Relaxed structures from a DFT study of the gas-phase ligand exchange NbBr5 + AlCl3 → NbBr4Cl + AlBrCl2

They can include metastable forms and fragments. Learned potentials proposed many of the starting structures.

A free molecule (5 Br and 1 Nb atoms, singlet), relaxed in ωB97X-D3(BJ):
6
pbc="F F F"
Nb 0 0.001 0
Br 0.437 2.358 0.507
Br -0.436 -2.355 -0.512
Br -2.042 0.108 1.258
Br 2.046 -0.618 1.094
Br -0.006 0.506 -2.348

A free molecule (4 Br, 1 Cl and 1 Nb atoms, singlet), relaxed in ωB97X-D3(BJ):
6
pbc="F F F"
Nb -0.002 -0.022 -0.003
Br 2.217 -0.453 0.809
Br -0.365 0.38 -2.343
Br -1.858 -0.01 1.522
Br 0.319 2.379 0.366
Cl -0.31 -2.275 -0.35

An intermediate (1 Al, 5 Br, 3 Cl and 1 Nb atoms, singlet), relaxed in ωB97X-D3(BJ):
10
pbc="F F F"
Nb 0.303 -1.378 0.384
Br 0.127 -2.486 2.48
Br -2.016 -1.702 -0.265
Br -0.69 0.889 1.535
Br 2.435 -0.304 0.835
Br 1.188 -3.096 -1.008
Al -0.432 1.969 -0.562
Cl 1.081 3.397 -0.423
Cl 0.314 0.209 -1.684
Cl -2.311 2.502 -1.292

The reactants' complex (1 Al, 5 Br, 3 Cl and 1 Nb atoms, singlet), relaxed in ωB97X-D3(BJ):
10
pbc="F F F"
Nb 1.129 -1.38 -0.365
Br 0.953 1.056 0.615
Br 1.458 -3.616 -1.19
Br -0.84 -1.902 0.821
Br 3.238 -1.375 0.758
Br 0.977 -0.42 -2.522
Al -1.416 1.813 0.485
Cl -1.135 3.886 0.37
Cl -2.21 1.063 2.283
Cl -2.153 0.876 -1.255

An intermediate (1 Al, 5 Br, 3 Cl and 1 Nb atoms, singlet), relaxed in ωB97X-D3(BJ):
10
pbc="F F F"
Nb 0.497 -0.98 0.965
Br 0.248 0.96 2.406
Br 2.768 -1.411 1.535
Br -1.898 -0.126 -0.025
Br 0.461 -2.398 -1.008
Br -0.663 -2.498 2.381
Al -0.699 1.404 -1.385
Cl -0.967 0.895 -3.388
Cl 1.334 0.805 -0.739
Cl -1.082 3.35 -0.741
